Relaxed surfaces of Mo3O16Mn2BeGa4Mg (P3m1)

Miller indices refer to the conventional cell with roughly a = 5.8 Å, c = 9.9 Å. A slab's termination, or an adsorbate's site, needn't be the most stable one. Unless it was free, the lattice is the bulk crystal's, which may come from another functional.

A (0001) slab (2 Be, 8 Ga, 2 Mg, 4 Mn, 6 Mo and 32 O atoms, net moment 0.2 μB), relaxed in r2SCAN with the first 27 atoms held:
54
Lattice="5.8 0 0 -2.9 5.023 0 0 0 33.3816" pbc="T T F"
Mg 0 0 11.931
O 0 1.697 13.066
O 2.9 1.674 13.083
O -1.43 4.174 13.066
O 1.43 4.174 13.066
Mo -1.272 2.614 14.221
Mo 1.272 2.614 14.221
Mo 0 4.818 14.221
O 1.558 0.899 15.312
O 4.242 0.899 15.312
O 2.9 3.224 15.312
O 0 3.349 15.672
Mn 0 0 16.281
Mn 2.9 1.674 17.1
Be 0 3.349 17.3
O -1.284 2.607 17.982
O 1.284 2.607 17.982
O 0 4.831 17.982
O 0 0 18.28
Ga 0 1.706 19.258
Ga -1.422 4.17 19.258
Ga 1.422 4.17 19.258
O 0 3.349 20.219
O 1.382 0.798 20.388
O 4.418 0.798 20.388
O 2.9 3.428 20.388
Ga 2.9 1.674 20.968
Mn 2.9 1.674 7.556
Be 0 3.349 7.574
O -1.272 2.614 8.02
O 1.272 2.614 8.02
O 0 4.818 8.02
O 0 0 8.462
Ga 0 1.653 9.401
Ga -1.469 4.197 9.401
Ga 1.469 4.197 9.401
O 0 3.349 10.241
O 1.405 0.811 10.534
O 4.395 0.811 10.534
O 2.9 3.401 10.534
Ga 2.9 1.674 11.215
Mg 0 0 21.766
O 0 1.699 22.861
O 2.9 1.674 22.875
O -1.428 4.173 22.861
O 1.428 4.173 22.861
Mo -1.267 2.617 24.026
Mo 1.267 2.617 24.026
Mo 0 4.812 24.026
O 1.546 0.893 25.065
O 4.254 0.893 25.065
O 2.9 3.238 25.065
O 0 3.349 25.458
Mn 0 0 25.755

A (11-20) slab (4 Be, 16 Ga, 4 Mg, 8 Mn, 12 Mo and 64 O atoms), relaxed in r2SCAN:
108
Lattice="9.8103 0 0 0 10.046 0 0 0 26.3955" pbc="T T F"
O 1.199 8.952 7.231
O 6.049 4.244 7.325
O 9.272 5.866 7.26
O 3.854 7.13 7.533
Ga 5.055 5.67 7.678
Mo 0.089 7.661 7.738
Mn 2.026 0.089 8.704
O 8.55 8.493 8.704
O 6.291 1.587 8.82
Ga 6.723 3.371 8.788
Be 3.015 6.513 8.805
O 3.998 9.909 8.802
O 3.639 5.021 8.885
O 1.397 6.694 8.882
Ga 4.763 8.235 8.932
O 1.249 1.923 8.978
Mn 2.697 3.307 9.016
O 8.622 3.545 9.024
O 5.954 6.73 8.957
Mg 7.456 0.069 9.096
Mo 9.637 5.311 9.063
Ga 4.999 0.885 10.1
O 1.097 4.276 10.138
O 3.637 7.266 10.168
Mo 9.777 7.524 10.179
O 6.099 9.176 10.173
O 8.685 0.906 10.297
O 8.408 6.015 10.261
Mo 0.011 2.439 10.414
O 3.754 2.378 10.428
O 6.11 4.22 10.388
Ga 5.024 5.85 10.401
O 1.077 9.231 10.376
O 5.959 1.597 11.649
O 3.72 0.148 11.704
Be 3.071 1.626 11.722
Ga 5.048 3.259 11.741
O 8.709 3.421 11.718
O 1.047 6.871 11.744
Ga 6.71 8.344 11.72
Mo 0.021 0.257 11.753
O 1.451 1.719 11.751
O 4.034 4.962 11.813
Mg 7.482 5.019 11.785
Mn 2.059 5.11 11.786
O 6.123 6.602 11.83
Mn 2.852 8.363 11.781
O 8.637 8.438 11.752
O 3.756 2.368 13.006
Mo 9.784 2.454 12.995
Ga 5.011 0.771 13.062
O 6.157 4.182 13.148
O 1.092 9.192 13.085
O 8.629 0.909 13.155
O 8.629 5.932 13.24
O 6.157 9.205 13.248
O 1.092 4.169 13.311
Ga 5.011 5.794 13.334
O 3.756 7.391 13.39
Mo 9.784 7.477 13.4
Mn 2.059 0.087 14.61
O 6.123 1.579 14.566
Mn 2.852 3.34 14.615
O 8.637 3.415 14.643
Mo 0.021 5.28 14.642
O 1.451 6.742 14.644
O 4.034 9.985 14.583
Mg 7.482 10.042 14.61
O 1.047 1.848 14.651
Ga 6.71 3.321 14.676
O 3.72 5.171 14.691
Be 3.071 6.649 14.674
O 5.959 6.62 14.747
Ga 5.048 8.282 14.654
O 8.709 8.444 14.678
Ga 5.024 0.827 15.995
O 1.077 4.208 16.019
O 3.754 7.401 15.967
Mo 0.011 7.462 15.982
O 6.11 9.243 16.008
O 8.408 0.992 16.134
O 8.685 5.929 16.099
O 3.637 2.243 16.228
Mo 9.777 2.501 16.217
O 6.099 4.153 16.223
Ga 4.999 5.908 16.296
O 1.097 9.299 16.258
Mo 9.637 0.289 17.333
Mg 7.456 5.092 17.3
O 5.954 1.707 17.438
O 1.249 6.946 17.417
Mn 2.697 8.33 17.379
O 8.622 8.568 17.371
O 1.397 1.671 17.514
Ga 4.763 3.212 17.463
O 3.639 10.044 17.51
Be 3.015 1.49 17.591
O 3.998 4.886 17.593
O 6.291 6.609 17.575
Ga 6.723 8.394 17.608
O 8.55 3.47 17.692
Mn 2.026 5.112 17.692
Ga 5.055 0.647 18.718
Mo 0.089 2.638 18.658
O 3.854 2.107 18.862
O 9.272 0.843 19.136
O 6.049 9.267 19.071
O 1.199 3.929 19.165

A (0001) slab (2 Be, 8 Ga, 2 Mg, 4 Mn, 6 Mo and 32 O atoms, net moment 0.6 μB), relaxed in r2SCAN with the first 27 atoms held:
54
Lattice="5.8 0 0 -2.9 5.023 0 0 0 33.4274" pbc="T T F"
Mn 2.9 1.674 12.46
Be 0 3.349 12.659
O -1.284 2.607 13.341
O 1.284 2.607 13.341
O 0 4.831 13.341
O 0 0 13.639
Ga 0 1.706 14.617
Ga -1.422 4.17 14.617
Ga 1.422 4.17 14.617
O 0 3.349 15.578
O 1.382 0.798 15.747
O 4.418 0.798 15.747
O 2.9 3.428 15.747
Ga 2.9 1.674 16.327
Mg 0 0 17.1
O 0 1.697 18.236
O -1.43 4.174 18.236
O 1.43 4.174 18.236
O 2.9 1.674 18.253
Mo -1.272 2.614 19.39
Mo 1.272 2.614 19.39
Mo 0 4.818 19.39
O 1.558 0.899 20.482
O 4.242 0.899 20.482
O 2.9 3.224 20.482
O 0 3.349 20.842
Mn 0 0 21.451
Mg 0 0 7.769
O 0 1.776 8.307
O -1.362 4.135 8.307
O 1.362 4.135 8.307
O 2.9 1.674 8.585
Mo -1.287 2.605 9.572
Mo 1.287 2.605 9.572
Mo 0 4.835 9.572
O 1.522 0.879 10.649
O 4.278 0.879 10.649
O 2.9 3.265 10.649
O 0 3.349 11.025
Mn 0 0 11.667
Mn 2.9 1.674 22.266
Be 0 3.349 22.474
O -1.3 2.598 23.112
O 1.3 2.598 23.112
O 0 4.85 23.112
O 0 0 23.41
Ga 0 1.679 24.465
Ga -1.446 4.184 24.465
Ga 1.446 4.184 24.465
O 0 3.349 25.351
O 1.388 0.801 25.473
O 4.412 0.801 25.473
O 2.9 3.42 25.473
Ga 2.9 1.674 25.662

A (10-12) slab (4 Be, 16 Ga, 4 Mg, 8 Mn, 12 Mo and 64 O atoms, net moment 0.1 μB), relaxed in r2SCAN with the first 44 atoms held:
108
Lattice="5.8 0 0 0 14.0415 0 0 0 28.697" pbc="T T F"
O 1.558 8.248 11.637
O 4.242 8.248 11.637
O 1.518 1.274 11.83
O 4.282 1.274 11.83
Ga 1.422 13.344 12.175
Ga 4.378 13.344 12.175
Mn 2.9 10.051 12.375
O 1.284 11.335 12.353
O 4.516 11.335 12.353
O 0 3.651 13.01
O 2.9 3.656 12.982
Mn 0 8.281 12.958
Mo 1.628 5.118 13.167
Mo 4.173 5.118 13.167
Mg 2.9 1.648 13.355
O 0 13.428 13.436
O 0 6.317 13.522
O 2.9 13.603 13.502
O 2.9 6.658 13.693
Ga 0 11.582 13.896
O 2.9 9.332 14.309
O 0 9.678 14.388
O 1.43 1.834 14.76
O 4.37 1.834 14.76
Be 2.9 7.795 14.857
Mo 0 3.101 15.137
O 1.342 4.654 15.146
O 4.458 4.654 15.146
Ga 2.9 12.754 15.142
O 1.382 11.721 15.339
O 4.418 11.721 15.339
Ga 1.478 9.751 15.684
Ga 4.322 9.751 15.684
Mn 0 6.458 15.884
O 1.616 7.741 15.863
O 4.184 7.741 15.863
O 0 0.062 16.491
O 2.9 0.057 16.519
Mn 2.9 4.688 16.468
Mo 1.272 1.524 16.677
Mo 4.528 1.524 16.677
O 2.9 9.834 16.945
Mg 0 12.096 16.865
O 0 10.009 17.011
O 2.9 2.515 7.413
O 1.394 9.186 7.756
O 4.406 9.186 7.756
Be 2.9 1.067 7.946
Mo 0 10.447 8.241
O 1.236 12.028 8.275
O 4.564 12.028 8.275
O 1.379 4.808 8.394
O 4.421 4.808 8.394
Ga 2.9 5.679 8.599
Ga 1.553 2.961 8.746
Ga 4.247 2.961 8.746
O 1.559 0.858 8.771
O 4.241 0.858 8.771
Mn 0 13.471 8.787
Mn 2.9 11.89 9.321
O 0 7.315 9.405
O 2.9 7.282 9.476
Mo 1.274 8.788 9.614
Mo 4.526 8.788 9.614
Mg 0 5.327 9.779
O 0 3.065 9.886
O 2.9 2.921 10.057
O 2.9 9.955 10.07
O 0 10.288 10.239
Ga 2.9 1.069 10.422
O 0 12.974 10.82
O 2.9 13.271 10.871
O 1.474 5.429 11.243
O 4.326 5.429 11.243
Be 0 11.418 11.366
Ga 0 2.294 11.634
Mo 2.9 6.745 11.644
O 2.9 2.728 17.02
O 0 3.082 17.184
Ga 2.9 7.959 17.396
O 0 5.812 17.917
O 2.9 6.089 17.889
O 1.474 12.237 18.219
O 4.326 12.237 18.219
Be 0 4.256 18.305
O 1.539 1.082 18.701
O 4.261 1.082 18.701
Ga 0 9.226 18.656
Mo 2.9 13.572 18.685
O 1.491 8.181 18.887
O 4.309 8.181 18.887
Mn 2.9 2.829 19.182
O 1.323 4.105 19.301
O 4.477 4.105 19.301
Ga 1.466 6.157 19.324
Ga 4.334 6.157 19.324
O 0 10.599 19.938
Mo 1.548 12.02 20.071
Mo 4.252 12.02 20.071
Mn 0 1.102 20.197
Mg 2.9 8.553 20.229
O 2.9 6.575 20.49
O 2.9 10.606 20.485
O 0 5.992 20.626
Ga 0 4.128 20.739
O 0 13.086 20.738
O 2.9 13.443 20.712
O 0 2.536 21.468

A (01-12) slab (4 Be, 16 Ga, 4 Mg, 8 Mn, 12 Mo and 64 O atoms, net moment 1.5 μB), relaxed in r2SCAN with the first 40 atoms held:
108
Lattice="5.8 0 0 0 14.0415 0 0 0 28.1303" pbc="T T F"
O 2.9 9.94 11.621
Ga 0 0.243 11.69
O 1.43 3.382 12.087
O 4.37 3.382 12.087
Mg 2.9 1.981 12.306
Mo 1.272 5.305 12.351
Mo 4.528 5.305 12.351
O 1.518 0.465 12.717
O 4.282 0.465 12.717
Mn 0 8.615 12.703
O 1.558 7.294 12.768
O 4.242 7.294 12.768
Ga 2.9 13.067 12.891
Be 2.9 10.524 13.144
O 1.616 11.531 13.175
O 4.184 11.531 13.175
O 0 5.154 13.818
O 2.9 5.182 13.822
Mo 2.9 7.321 14.321
O 2.9 9.387 14.309
O 2.9 2.177 14.389
Mn 0 11.583 14.457
O 0 2.116 14.565
Ga 1.422 0.857 14.679
Ga 4.378 0.857 14.679
O 0 9.224 14.653
O 2.9 13.604 14.783
O 0 13.533 15.13
Ga 2.9 3.837 15.199
O 1.47 6.975 15.596
O 4.33 6.975 15.596
Mg 0 5.575 15.816
Mo 1.628 8.898 15.861
Mo 4.173 8.898 15.861
O 1.382 4.059 16.226
O 4.418 4.059 16.226
Mn 2.9 12.208 16.213
O 1.342 10.888 16.278
O 4.458 10.888 16.278
Ga 0 2.619 16.4
O 2.9 2.024 7.241
O 0 8.836 7.446
O 2.9 9.102 7.439
Mo 2.9 13.999 7.521
O 2.9 6.491 7.615
O 0 2.243 7.678
Mn 0 4.305 7.784
Ga 1.534 7.794 7.753
Ga 4.266 7.794 7.753
Ga 2.9 11.001 7.948
O 0 6.257 8.07
O 1.321 13.814 8.542
O 4.479 13.814 8.542
Mo 1.631 1.714 8.808
Mo 4.169 1.714 8.808
Mg 0 12.384 8.932
Mn 2.9 5.141 9.126
O 1.358 10.885 9.19
O 4.442 10.885 9.19
O 1.389 3.764 9.279
O 4.411 3.764 9.279
Ga 0 9.488 9.358
Be 0 6.891 9.609
O 1.27 7.909 9.668
O 4.53 7.909 9.668
O 0 1.615 10.32
O 2.9 1.598 10.292
Mo 0 3.728 10.827
O 0 5.789 10.8
O 0 12.612 10.925
Mn 2.9 7.989 10.98
O 2.9 12.552 11.049
O 2.9 5.644 11.133
Ga 1.485 11.278 11.15
Ga 4.315 11.278 11.15
O 0 9.99 11.277
Be 0 0.061 16.687
O 1.307 1.08 16.719
O 4.493 1.08 16.719
O 2.9 8.75 17.309
O 0 8.797 17.357
O 0 12.95 17.837
O 2.9 5.667 17.908
O 0 5.834 17.86
Mo 0 10.892 17.851
Mn 2.9 1.004 18.142
O 2.9 13.044 18.053
O 0 3.196 18.25
Ga 1.423 4.532 18.163
Ga 4.377 4.532 18.163
O 2.9 2.799 18.679
Ga 0 7.424 18.863
O 1.483 10.636 19.034
O 4.317 10.636 19.034
Mg 2.9 9.121 19.287
Mo 1.32 12.623 19.471
Mo 4.48 12.623 19.471
O 1.466 0.476 19.574
O 4.334 0.476 19.574
Mn 0 1.762 19.556
Ga 2.9 6.273 19.737
O 1.586 7.658 19.711
O 4.214 7.658 19.711
Be 2.9 3.785 19.967
O 1.658 4.679 20.053
O 4.143 4.679 20.053
O 2.9 12.341 20.545
O 0 12.505 20.859
